Relaxed structures from a DFT study of interstitial H near the interface of Si3N4 on Si(001)

They can include metastable forms and reference structures, such as a clean host or a free molecule. Learned potentials proposed many of the starting structures, and made any amorphous part.

A periodic cell (H19N72Si163, net moment 1 μB), relaxed in HSE06:
254
Lattice="11.5491 0 0 0 11.5491 0 0.5542 0.4135 28.1478" pbc="T T T"
Si 6.585 9.1 0.003
N 6.764 3.639 0.062
N 11.415 5.015 0.128
N 6.681 10.827 0.077
H 0.183 5.941 0.373
Si 9.623 0.71 0.501
N 3.996 3.976 0.494
N 4.171 0.229 0.555
Si 9.925 4.538 0.963
Si 9.731 8.504 0.956
Si 2.442 3.475 1.142
Si 2.553 11.534 1.225
Si 5.581 3.89 1.262
Si 2.846 7.744 1.347
H 8.766 11.299 1.282
Si 5.684 11.513 1.381
Si 5.245 7.928 1.518
Si 9.919 2.385 2.225
Si 2.139 5.68 2.362
Si 9.783 6.399 2.364
Si 5.897 5.896 2.515
Si 5.966 1.992 2.601
Si 2.222 9.652 2.594
Si 2.259 1.811 2.699
Si 9.795 9.988 2.707
Si 5.787 9.755 2.901
Si 8.019 2.169 3.749
Si 0.193 6.055 3.711
Si 0.181 2.108 3.773
Si 7.894 6.07 3.777
Si 3.983 5.811 3.897
Si 0.239 9.802 3.907
Si 7.861 9.842 4.009
Si 4.125 1.945 4.072
Si 3.913 9.766 4.215
Si 0.182 4.085 5.097
Si 7.936 4.094 5.13
Si 0.186 0.213 5.228
Si 0.231 7.857 5.234
Si 7.908 0.28 5.25
Si 4.06 3.951 5.303
Si 3.985 7.728 5.328
Si 7.868 7.875 5.283
Si 4.02 0.137 5.513
Si 9.84 4.06 6.525
Si 9.824 0.178 6.625
Si 2.07 4.028 6.56
Si 6.028 4.035 6.574
Si 5.947 7.832 6.633
Si 9.833 7.855 6.587
Si 2.032 0.201 6.717
Si 6.026 0.188 6.706
Si 2.082 7.825 6.669
Si 9.825 2.154 7.932
Si 2.059 2.158 8.001
Si 5.991 2.15 7.997
Si 2.087 5.906 7.991
Si 5.978 5.923 7.986
Si 9.827 5.941 7.959
Si 2.082 9.764 8.002
Si 5.982 9.756 7.997
Si 9.817 9.768 7.977
Si 4.024 2.153 9.315
Si 7.923 2.15 9.334
Si 4.028 5.935 9.322
Si 7.9 5.94 9.333
Si 4.032 9.769 9.331
Si 11.702 2.154 9.362
Si 11.73 5.93 9.353
Si 7.894 9.736 9.362
Si 11.728 9.744 9.374
Si 4.027 0.182 10.615
Si 7.9 0.182 10.62
Si 11.726 0.177 10.641
Si 4.015 4.056 10.714
Si 7.891 4.061 10.737
Si 4.023 7.837 10.719
Si 11.729 4.06 10.76
Si 7.879 7.813 10.758
Si 11.736 7.813 10.764
Si 5.959 0.218 11.941
Si 2.111 0.201 11.974
Si 9.807 11.669 11.981
Si 2.12 4.073 12.118
Si 5.929 4.075 12.071
Si 9.809 4.069 12.109
Si 2.126 7.824 12.14
Si 5.926 7.82 12.12
Si 9.804 7.778 12.124
Si 5.891 2.116 13.335
Si 9.815 2.055 13.281
Si 2.076 9.85 13.345
Si 5.984 9.863 13.293
Si 2.15 2.095 13.372
Si 9.801 9.754 13.367
Si 2.145 5.925 13.62
Si 5.889 5.906 13.581
Si 9.809 5.914 13.611
Si 7.864 2.014 14.543
Si 11.731 2.016 14.611
Si 4.05 10.013 14.584
Si 7.869 9.729 14.694
Si 11.709 9.772 14.729
Si 4.03 2.185 14.806
Si 7.819 5.84 14.939
Si 11.766 5.919 15.005
Si 4.03 5.916 15.132
Si 7.858 11.713 15.934
Si 4.119 8.213 15.988
Si 11.643 11.718 16.035
Si 4.014 0.269 16.138
Si 7.873 3.733 16.09
Si 11.72 3.782 16.113
Si 7.777 7.862 16.167
Si 11.838 7.974 16.263
Si 3.998 3.797 16.586
H 9.614 9.794 17.155
Si 9.686 0.665 17.299
Si 9.799 3.14 17.3
Si 9.744 8.303 17.332
Si 2.354 8.676 17.409
Si 6.034 11.697 17.391
Si 1.992 11.78 17.411
Si 5.905 8.528 17.478
Si 6.175 3.212 17.651
Si 1.812 3.301 17.745
N 6.085 10.131 18.181
N 2.106 10.239 18.267
N 6.283 1.549 18.452
N 1.632 1.634 18.485
N 2.768 7.433 18.561
H 6.374 6.677 18.829
N 5.646 7.381 18.757
N 9.808 3.988 18.882
N 6.654 4.334 18.947
N 1.342 4.519 18.95
H 11.587 7.188 18.901
H 6.816 10.093 18.899
N 4.019 5.101 19.438
Si 4.173 6.833 19.425
Si 9.936 11.129 19.412
N 11.137 9.864 19.452
Si 1.356 7.33 19.552
Si 9.831 8.689 19.647
Si 8.228 4.064 19.679
Si 11.335 4.238 19.766
Si 1.247 10.137 19.801
Si 0.788 1.358 20.049
N 8.767 10.052 20.147
N 10.681 0.854 20.216
Si 6.409 1.692 20.208
Si 5.37 4.301 20.187
Si 2.476 4.892 20.271
H 10.062 1.628 20.432
N 7.813 2.62 20.614
N 1.639 8.724 20.565
N 5.091 2.703 20.678
N 0.513 2.915 20.657
N 1.742 6.324 20.826
N 1.593 11.526 20.806
H 3.981 10.233 20.869
N 9.299 7.737 21.02
H 6.132 8.654 21.038
N 8.398 5.04 21.1
N 4.152 7.163 21.199
N 10.955 5.053 21.275
N 5.974 0.564 21.489
Si 2.574 7.709 21.547
H 6.542 5.756 21.619
Si 8.35 9.189 21.616
N 5.783 5.092 21.665
Si 9.605 6.125 21.725
N 6.622 9.22 21.728
N 3.099 4.375 21.819
N 3.983 10.39 21.876
Si 11.255 3.477 22.043
Si 8.305 3.575 21.993
Si 4.864 1.798 22.13
Si 4.294 5.695 22.224
Si 2.652 11.47 22.226
N 3.157 1.575 22.35
N 9.79 2.75 22.342
Si 5.692 10.57 22.269
H 11.583 8.738 22.535
Si 2.499 3.109 22.836
H 11.051 11.473 22.762
N 11.299 7.929 23.074
N 2.404 8.05 23.138
N 0.823 3.061 23.219
N 8.957 9.497 23.249
N 9.306 6.356 23.478
N 8.009 3.752 23.703
N 8.215 0.905 23.807
N 5.428 2.045 23.779
N 2.099 10.835 23.797
N 10.902 11.463 23.767
Si 9.126 2.359 23.859
N 4.24 5.936 23.934
Si 9.811 8.041 23.86
Si 1.099 7.404 23.967
N 6.032 10.819 23.979
Si 9.239 11.055 24.144
N 1.343 5.766 24.16
H 4.412 7.91 24.302
Si 2.658 9.246 24.315
Si 6.571 0.883 24.372
N 3.083 3.52 24.373
Si 8.428 5.215 24.556
H 0.598 5.256 24.643
N 4.292 8.833 24.711
Si 11.969 2.773 24.843
Si 2.835 5.189 24.761
Si 0.795 11.551 24.751
N 7.087 6.232 24.942
N 10.302 2.395 25.007
Si 5.515 5.618 25.044
Si 4.463 2.784 25.059
N 1.399 8.446 25.334
Si 5.573 9.769 25.274
N 1.295 1.491 25.512
N 10.099 8.413 25.575
N 5.215 4.124 25.811
N 8.826 10.871 25.835
N 11.824 4.019 25.96
N 6.549 1.045 26.108
N 9.061 4.627 26.095
N 11.882 10.738 26.131
N 3.917 1.704 26.293
N 7.008 8.861 26.268
Si 11.663 9.065 26.259
Si 10.145 3.306 26.443
Si 8.829 9.262 26.354
N 2.789 5.319 26.496
Si 6.798 7.076 26.457
N 5.215 6.509 26.586
N 4.829 10.557 26.564
Si 8.031 0.541 26.874
Si 2.298 1.719 26.923
Si 5.049 0.636 26.978
H 4.088 10.03 27.002
Si 1.357 4.543 27.14
Si 4.418 5.063 27.081
N 9.135 1.748 27.378
Si 8.576 5.081 27.696
N 7.885 6.63 27.659
Si 11.967 11.124 27.804
N 2.058 3.174 27.933
H 10.638 3.378 27.869
H 7.508 3.085 27.972
N 11.602 9.309 28.027
N 2.017 11.896 28.002
H 8.435 7.368 28.077
H 2.996 8.353 28.074
N 8.851 9.094 28.076

A periodic cell (H19N72Si163, charge -1), relaxed in HSE06:
254
Lattice="11.5491 0 0 0 11.5491 0 0.5542 0.4135 28.1478" pbc="T T T"
Si 6.581 9.118 0.017
N 6.63 10.849 0.043
N 6.75 3.668 0.057
N 11.419 5.012 0.144
H 0.15 5.96 0.35
Si 9.593 0.691 0.472
N 3.991 3.981 0.501
N 4.149 0.222 0.56
Si 9.923 4.527 0.977
Si 9.736 8.572 1.025
H 8.611 11.272 0.997
Si 2.433 3.484 1.15
Si 2.53 11.531 1.236
Si 5.578 3.904 1.268
Si 2.854 7.756 1.368
Si 5.666 11.518 1.381
Si 5.252 7.944 1.534
Si 9.901 2.332 2.212
Si 2.137 5.685 2.37
Si 9.783 6.409 2.352
Si 5.907 5.906 2.522
Si 5.963 1.997 2.6
Si 2.22 9.654 2.621
Si 9.92 10.272 2.601
Si 2.248 1.812 2.703
Si 5.847 9.768 2.912
Si 0.184 6.038 3.716
Si 0.16 2.065 3.766
Si 8.019 2.15 3.75
Si 7.91 6.07 3.779
Si 3.988 5.814 3.898
Si 0.219 9.736 3.911
Si 7.988 9.865 3.924
Si 4.12 1.943 4.071
Si 3.949 9.768 4.201
Si 0.181 4.055 5.082
Si 7.942 4.086 5.12
Si 0.2 0.163 5.217
Si 7.915 0.254 5.237
Si 7.897 7.912 5.239
Si 4.065 3.949 5.301
Si 4.003 7.733 5.325
Si 0.253 7.827 5.251
Si 4.03 0.132 5.513
Si 9.845 4.049 6.519
Si 9.835 0.17 6.613
Si 2.07 4.016 6.552
Si 6.038 4.03 6.569
Si 5.979 7.841 6.609
Si 9.841 7.845 6.579
Si 2.037 0.19 6.713
Si 6.039 0.181 6.7
Si 2.102 7.809 6.673
Si 9.834 2.143 7.925
Si 2.069 2.147 7.996
Si 6.001 2.145 7.991
Si 2.103 5.892 7.99
Si 5.994 5.928 7.97
Si 9.831 5.934 7.952
Si 2.093 9.753 8
Si 5.99 9.752 7.991
Si 9.824 9.761 7.968
Si 4.033 2.147 9.311
Si 7.932 2.144 9.329
Si 0.189 5.925 9.345
Si 4.046 5.928 9.315
Si 7.908 5.934 9.329
Si 4.041 9.761 9.329
Si 11.71 2.148 9.356
Si 0.185 9.739 9.368
Si 7.902 9.732 9.357
Si 4.034 0.176 10.611
Si 7.906 0.177 10.617
Si 11.733 0.172 10.637
Si 4.028 4.051 10.711
Si 7.898 4.055 10.734
Si 4.03 7.829 10.716
Si 11.736 4.056 10.754
Si 7.886 7.808 10.753
Si 11.742 7.808 10.759
Si 5.965 0.213 11.939
Si 2.118 0.197 11.971
Si 9.814 11.666 11.978
Si 2.128 4.071 12.113
Si 5.938 4.07 12.071
Si 9.816 4.066 12.105
Si 2.132 7.82 12.136
Si 5.932 7.815 12.117
Si 9.81 7.775 12.12
Si 5.896 2.112 13.336
Si 9.82 2.053 13.279
Si 2.082 9.846 13.343
Si 5.988 9.858 13.292
Si 2.155 2.094 13.368
Si 9.805 9.751 13.366
Si 2.149 5.922 13.618
Si 5.894 5.903 13.581
Si 9.813 5.912 13.609
Si 7.87 2.011 14.543
Si 11.736 2.016 14.61
Si 4.054 10.011 14.584
Si 7.873 9.727 14.694
Si 11.714 9.77 14.728
Si 4.033 2.183 14.806
Si 7.824 5.839 14.94
Si 11.769 5.918 15.005
Si 4.033 5.914 15.131
Si 7.861 11.712 15.934
Si 4.12 8.212 15.99
Si 11.646 11.718 16.034
Si 4.016 0.268 16.139
Si 7.875 3.731 16.09
Si 11.721 3.781 16.114
Si 7.779 7.86 16.17
Si 11.839 7.974 16.264
Si 3.999 3.798 16.585
H 9.615 9.793 17.153
Si 9.689 0.665 17.3
Si 9.8 3.14 17.302
Si 9.746 8.304 17.336
Si 2.354 8.678 17.412
Si 6.036 11.699 17.391
Si 1.992 11.782 17.414
Si 5.905 8.527 17.481
Si 6.175 3.215 17.652
Si 1.811 3.303 17.749
N 6.086 10.132 18.181
N 2.106 10.242 18.27
N 1.632 1.636 18.487
N 6.283 1.551 18.451
N 2.767 7.436 18.564
H 6.37 6.68 18.836
N 5.644 7.385 18.763
N 9.806 3.991 18.882
N 6.651 4.339 18.945
H 11.588 7.192 18.902
H 6.814 10.095 18.903
N 1.34 4.522 18.952
N 4.015 5.105 19.437
Si 4.17 6.837 19.433
Si 9.936 11.132 19.415
N 11.137 9.867 19.452
Si 1.355 7.334 19.556
Si 8.226 4.069 19.68
Si 9.83 8.693 19.652
Si 11.332 4.241 19.77
Si 1.246 10.14 19.805
Si 0.788 1.361 20.054
N 8.767 10.056 20.149
N 10.68 0.858 20.216
Si 6.404 1.696 20.21
Si 5.367 4.305 20.187
Si 2.474 4.895 20.276
H 10.064 1.627 20.454
N 7.806 2.627 20.613
N 1.638 8.727 20.567
N 5.085 2.706 20.673
N 0.511 2.918 20.659
N 1.739 6.327 20.83
N 1.591 11.528 20.808
H 3.977 10.252 20.866
N 9.296 7.741 21.021
H 6.135 8.664 21.029
N 8.396 5.046 21.099
N 4.146 7.165 21.205
N 10.952 5.057 21.277
N 5.966 0.568 21.486
H 6.543 5.755 21.623
Si 2.568 7.712 21.557
Si 8.35 9.194 21.624
N 5.779 5.096 21.663
Si 9.604 6.131 21.734
N 6.62 9.226 21.723
N 3.098 4.377 21.82
N 3.978 10.395 21.875
Si 11.253 3.48 22.048
Si 8.302 3.581 21.993
Si 4.855 1.803 22.13
Si 4.292 5.696 22.232
Si 2.647 11.472 22.236
N 3.149 1.579 22.346
N 9.786 2.751 22.331
Si 5.687 10.573 22.272
H 11.578 8.76 22.575
Si 2.494 3.113 22.843
H 11.051 11.46 22.769
N 11.293 7.934 23.086
N 2.395 8.056 23.144
N 0.82 3.066 23.222
N 8.953 9.501 23.253
N 9.304 6.36 23.484
N 8.008 3.756 23.699
N 8.208 0.908 23.802
N 5.419 2.05 23.773
N 2.094 10.839 23.802
N 10.9 11.459 23.774
Si 9.124 2.36 23.853
N 4.24 5.939 23.938
Si 9.806 8.047 23.878
Si 1.094 7.407 23.982
N 6.027 10.822 23.975
N 1.341 5.77 24.165
Si 9.235 11.061 24.153
H 4.411 7.913 24.292
Si 2.653 9.249 24.327
Si 6.562 0.888 24.368
N 3.084 3.526 24.373
Si 8.427 5.214 24.568
H 0.604 5.258 24.666
N 4.292 8.834 24.704
Si 2.833 5.193 24.77
Si 0.79 11.559 24.765
Si 11.962 2.789 24.854
N 7.086 6.237 24.943
N 10.302 2.398 24.992
Si 4.459 2.786 25.068
Si 5.515 5.623 25.054
N 1.395 8.451 25.344
Si 5.57 9.771 25.278
N 1.291 1.503 25.513
N 10.092 8.429 25.586
N 5.212 4.128 25.814
N 8.818 10.886 25.841
N 11.817 4.034 25.958
N 6.528 1.058 26.095
N 9.051 4.616 26.097
N 11.886 10.745 26.143
N 3.908 1.71 26.3
N 7.003 8.873 26.272
Si 11.661 9.077 26.281
Si 8.83 9.28 26.381
Si 10.09 3.251 26.465
N 2.787 5.324 26.501
Si 6.802 7.087 26.462
N 4.798 10.566 26.544
N 5.219 6.512 26.592
Si 8.015 0.571 26.862
Si 2.287 1.725 26.935
Si 5.038 0.635 26.984
H 4.076 10.03 27.002
Si 1.345 4.546 27.143
Si 4.416 5.067 27.089
N 9.116 1.808 27.324
N 7.907 6.649 27.647
Si 8.585 5.093 27.699
Si 11.937 11.141 27.828
H 7.479 3.117 27.946
N 2.054 3.183 27.938
H 10.662 3.365 27.864
N 11.588 9.32 28.038
N 1.998 11.908 28.012
H 8.448 7.39 28.075
H 3.009 8.36 28.092
N 8.844 9.122 28.101
